Relaxed structures from a DFT study of these cases:
- bulk polar (Pca21) Hf0.5Zr0.5O2; ordered alloy, stress-free
- bulk fcc Al; stress-free
- a shorted capacitor of polar (Pca21) Hf0.5Zr0.5O2 (001) between Al(110) electrodes; 8 cation planes thick, ordered alloy, fcc Al strained to fit the film, abrupt single-domain model

They can include metastable forms, forms that only their symmetry keeps from distorting, and reference structures, such as a clean host or a free molecule. Many lattices were held, and may come from another functional. Learned potentials proposed many of the starting structures, and made any amorphous part.

A periodic stack of film and electrode (56 Al, 24 Hf, 96 O and 24 Zr atoms), relaxed in r2SCAN+rVV10 with its third lattice vector free:
200
Lattice="5.2453 0 0 0.0046 15.1053 0 0.7839 -6.4059 32.5379" pbc="T T T"
Zr 2.438 2.583 0.078
O 0.776 6.619 0.535
O 3.426 5.986 0.586
O 3.451 0.962 0.659
O 0.844 11.74 0.71
O 3.368 11.107 0.84
O 0.739 1.627 0.85
O 4.017 8.676 0.98
O 1.352 9.077 1.01
O 4.028 3.631 1.149
O 4.092 13.668 1.103
O 1.458 14.144 1.103
O 1.379 4.045 1.157
Hf 0.147 7.717 2.325
Zr 2.803 5.046 2.443
Zr 2.729 10.034 2.439
Zr 2.801 -0.018 2.459
Hf 0.159 2.695 2.522
Hf 0.183 12.715 2.45
O 1.913 6.753 3.043
O 4.568 6.028 3.114
O 4.548 0.992 3.199
O 1.95 1.71 3.159
O 4.537 11.053 3.176
O 1.895 11.722 3.207
O 3.834 8.665 3.61
O 1.158 9.046 3.629
O 3.854 3.67 3.702
O 1.229 4.072 3.709
O 3.854 13.715 3.681
O 1.214 14.113 3.677
Zr 2.443 7.697 4.932
Hf 5.068 10.048 4.946
Hf 5.074 -0.033 4.983
Zr 2.464 2.668 5.003
Hf 5.074 5.021 4.973
Zr 2.451 12.727 4.99
O 3.297 5.979 5.604
O 0.687 6.715 5.642
O 3.315 11.009 5.643
O 3.317 0.946 5.665
O 0.684 1.681 5.667
O 0.68 11.737 5.685
O 1.376 -0.992 6.225
O 4.028 3.645 6.229
O 1.376 4.047 6.233
O 4.02 8.659 6.181
O 1.384 9.076 6.183
O 4.026 13.701 6.229
Zr 2.788 -0.019 7.514
Hf 5.412 2.681 7.504
Zr 2.785 5.025 7.503
Hf 5.41 7.719 7.472
Zr 2.782 10.053 7.487
Hf 5.414 12.742 7.505
O 1.93 6.751 8.139
O 4.561 0.972 8.194
O 1.933 1.712 8.163
O 4.564 6.006 8.161
O 4.557 11.034 8.175
O 1.938 11.78 8.155
O 3.861 8.672 8.73
O 1.212 9.088 8.731
O 3.862 -1.394 8.761
O 1.217 -0.983 8.758
O 3.862 3.645 8.752
O 1.219 4.054 8.759
Hf 5.071 -0.029 10.029
Zr 2.453 2.67 10.034
Hf 5.067 5.008 10.02
Zr 2.448 7.705 10.015
Hf 5.065 10.043 10.01
Zr 2.447 12.739 10.036
O 3.307 0.943 10.691
O 0.68 1.683 10.713
O 3.292 5.967 10.656
O 0.669 6.724 10.685
O 3.292 11 10.66
O 0.659 11.765 10.68
O 4.009 -1.398 11.288
O 1.366 -0.982 11.287
O 4.02 3.633 11.282
O 1.369 4.047 11.286
O 4.009 8.668 11.271
O 1.368 9.084 11.261
Hf 5.403 -2.352 12.542
Zr 2.784 5.013 12.549
Hf 5.412 7.715 12.528
Zr 2.778 10.066 12.544
Zr 2.791 -0.009 12.565
Hf 5.421 2.671 12.555
O 1.947 11.82 13.141
O 4.57 0.967 13.246
O 1.946 1.716 13.211
O 4.569 5.986 13.186
O 1.94 6.755 13.175
O 4.572 11.018 13.183
O 3.876 -1.393 13.827
O 1.213 -0.965 13.819
O 3.868 3.626 13.803
O 1.235 4.041 13.834
O 3.864 8.66 13.807
O 1.212 9.096 13.787
Hf 5.041 4.976 15.035
Zr 2.399 -2.316 15.057
Hf 5.045 -0.025 15.115
Zr 2.47 2.641 15.117
Zr 2.442 7.706 15.06
Hf 5.03 10.031 15.053
O 3.236 10.987 15.591
O 3.287 0.898 15.717
O 0.667 1.718 15.739
O 3.293 5.973 15.681
O 0.636 6.733 15.663
O 0.656 11.749 15.671
O 3.994 3.642 16.324
O 1.308 9.088 16.289
O 3.907 -1.462 16.367
O 1.312 -0.984 16.364
O 1.288 4.124 16.401
O 3.942 8.67 16.382
Hf 5.369 -2.33 17.505
Hf 5.397 7.628 17.46
Zr 2.639 10.208 17.468
Hf 5.518 2.665 17.569
Zr 2.806 4.989 17.582
Zr 2.888 -0.063 17.731
O 4.546 10.909 17.986
O 2.017 6.887 18.06
O 1.936 -3.126 18.163
O 4.586 5.996 18.285
O 4.119 3.593 18.827
O 1.031 9.044 18.868
Al 5.559 0.303 19.164
Al 2.734 2.369 19.163
Al 2.464 7.995 19.477
Al 4.788 9.921 19.506
Al 1.817 -2.14 19.791
Al 4.576 5.039 19.887
Al 4.363 -1.855 20.168
Al 1.838 4.661 20.491
Al 3.092 0.385 20.963
Al 0.649 2.329 21.233
Al 3.152 -3.924 21.392
Al 0.559 -3.794 21.52
Al 0.605 6.727 21.613
Al 3.254 6.679 21.627
Al 0.529 -0.318 21.782
Al 3.316 2.998 21.972
Al 4.555 8.966 22.298
Al 1.927 8.975 22.353
Al 4.475 -2.158 23.193
Al 1.886 -2.074 23.224
Al 1.906 4.96 23.319
Al 4.567 5.026 23.425
Al 1.93 1.233 23.545
Al 4.561 1.216 23.604
Al 0.589 -4.484 24.145
Al 3.218 -4.517 24.128
Al 3.251 7.365 24.325
Al 0.632 7.359 24.362
Al 3.266 3.21 24.992
Al 3.228 -0.581 25.065
Al 0.635 3.141 25.083
Al 5.856 -0.513 25.426
Al 1.89 -2.929 25.997
Al 4.493 -2.893 25.993
Al 4.534 9.142 26.044
Al 2.038 5.512 26.122
Al 1.914 9.142 26.058
Al 4.63 5.446 26.186
Al 2.196 1.362 26.734
Al 4.871 1.141 27.459
Al 3.227 -1.058 27.716
Al 5.901 7.289 27.667
Al 3.267 7.496 27.71
Al 5.762 -4.398 27.839
Al 3.501 3.554 27.815
Al 0.885 3.663 27.814
Al 3.15 -4.545 28.032
Al 5.892 -1.562 28.048
Al 2.021 0.736 29.461
Al 3.672 -2.58 29.855
Al 4.692 -0.124 29.962
Al 4.863 2.494 29.963
Al 2.9 8.495 30.14
Al 1.096 -3.887 30.233
Al 2.285 3.395 30.196
Al 5.545 6.716 30.165
O 1.957 -5.307 31.04
O 4.431 7.987 31.047
O 4.779 -3.395 31.119
O 2.179 -2.667 31.075
O 1.799 7.274 31.081
O 4.879 5.427 31.165
Hf 5.869 -1.41 32.426
Zr 3.276 1.273 32.368
Hf 5.786 3.853 32.44
Zr 3.343 6.248 32.379
Hf 5.982 8.674 32.52
